Relaxed surfaces of Cs3VSe4 (Pnma)

Miller indices refer to the conventional cell with roughly a = 10.2 Å, b = 11.6 Å, c = 10.1 Å. A slab's termination, or an adsorbate's site, needn't be the most stable one. Unless it was free, the lattice is the bulk crystal's, which may come from another functional.

A (001) slab (12 Cs, 16 Se and 4 V atoms), relaxed in r2SCAN+rVV10:
32
Lattice="10.0441 0 0 0 11.7554 0 0 0 26.3536" pbc="T T F"
Se 2.999 8.817 8.123
Cs 5.271 6.148 8.671
Cs 5.271 11.486 8.671
Cs 1.229 2.939 9.842
Se 4.984 2.939 10.12
Se 8.207 1.044 10.206
Se 8.207 4.834 10.206
V 2.939 8.817 10.375
V 7.15 2.939 10.887
Se 1.889 6.929 11.09
Se 1.889 10.705 11.09
Se 5.113 8.817 11.2
Cs 8.77 8.817 11.606
Cs 4.646 0.421 12.824
Cs 4.646 5.456 12.824
Se 2.136 2.939 13.197
Se 7.158 2.939 13.157
Cs 9.668 0.421 13.53
Cs 9.668 5.456 13.53
Cs 3.748 8.817 14.748
Se 0.091 8.817 15.154
Se 6.911 6.929 15.263
Se 6.911 10.705 15.263
V 2.128 2.939 15.467
V 7.961 8.817 15.979
Se 3.185 1.044 16.147
Se 3.185 4.834 16.147
Se 10.007 2.939 16.233
Cs 6.251 2.939 16.511
Cs 0.249 6.148 17.682
Cs 0.249 11.486 17.682
Se 8.021 8.817 18.231

A (001) slab with H added as an adsorbate (12 Cs, 1 H, 16 Se and 4 V atoms, net moment 1 μB), relaxed in r2SCAN+rVV10 with the first 17 atoms held:
33
Lattice="10.0441 0 0 0 11.7554 0 0 0 26.3536" pbc="T T F"
Se 2.999 8.817 6.873
Cs 5.271 6.148 7.421
Cs 5.271 11.486 7.421
Cs 1.229 2.939 8.592
Se 4.984 2.939 8.87
Se 8.207 1.044 8.956
Se 8.207 4.834 8.956
V 2.939 8.817 9.125
V 7.15 2.939 9.637
Se 1.889 6.929 9.84
Se 1.889 10.705 9.84
Se 5.113 8.817 9.95
Cs 8.77 8.817 10.356
Cs 4.646 0.421 11.574
Cs 4.646 5.456 11.574
Se 2.136 2.939 11.947
Se 7.158 2.939 11.907
Cs 9.64 0.398 12.307
Cs 9.639 5.475 12.308
Cs 3.61 8.825 13.412
Se 0.054 8.817 14.039
Se 6.809 6.855 14.137
Se 6.813 10.785 14.145
V 2.127 2.924 14.214
V 7.816 8.818 14.719
Se 3.17 1.022 14.89
Se 3.192 4.804 14.914
Se 10 2.931 14.975
Cs 6.248 2.886 15.25
Cs 0.242 6.089 16.395
Cs 0.237 11.537 16.415
Se 8.155 8.809 17.164
H 6.766 8.816 17.638

A (001) slab with H added as an adsorbate (12 Cs, 1 H, 16 Se and 4 V atoms, net moment 1 μB), relaxed in r2SCAN+rVV10 with the first 17 atoms held:
33
Lattice="10.0441 0 0 0 11.7554 0 0 0 26.3536" pbc="T T F"
Se 2.999 8.817 6.873
Cs 5.271 6.148 7.421
Cs 5.271 11.486 7.421
Cs 1.229 2.939 8.592
Se 4.984 2.939 8.87
Se 8.207 1.044 8.956
Se 8.207 4.834 8.956
V 2.939 8.817 9.125
V 7.15 2.939 9.637
Se 1.889 6.929 9.84
Se 1.889 10.705 9.84
Se 5.113 8.817 9.95
Cs 8.77 8.817 10.356
Cs 4.646 0.421 11.574
Cs 4.646 5.456 11.574
Se 2.136 2.939 11.947
Se 7.158 2.939 11.907
Cs 9.668 5.491 12.247
Cs 9.652 0.474 12.269
Cs 3.676 8.736 13.426
Se 0.049 8.865 13.946
Se 6.889 6.946 13.98
Se 6.861 10.708 13.97
V 1.999 3.22 14.266
V 7.902 8.84 14.723
Se 3.213 1.175 14.838
Se 3.084 5.149 14.849
Se 9.877 3.067 15.047
Cs 6.236 3.455 15.202
H 3.317 1.218 16.311
Cs 0.014 11.574 16.355
Cs 0.194 6.279 16.548
Se 7.889 8.863 16.982
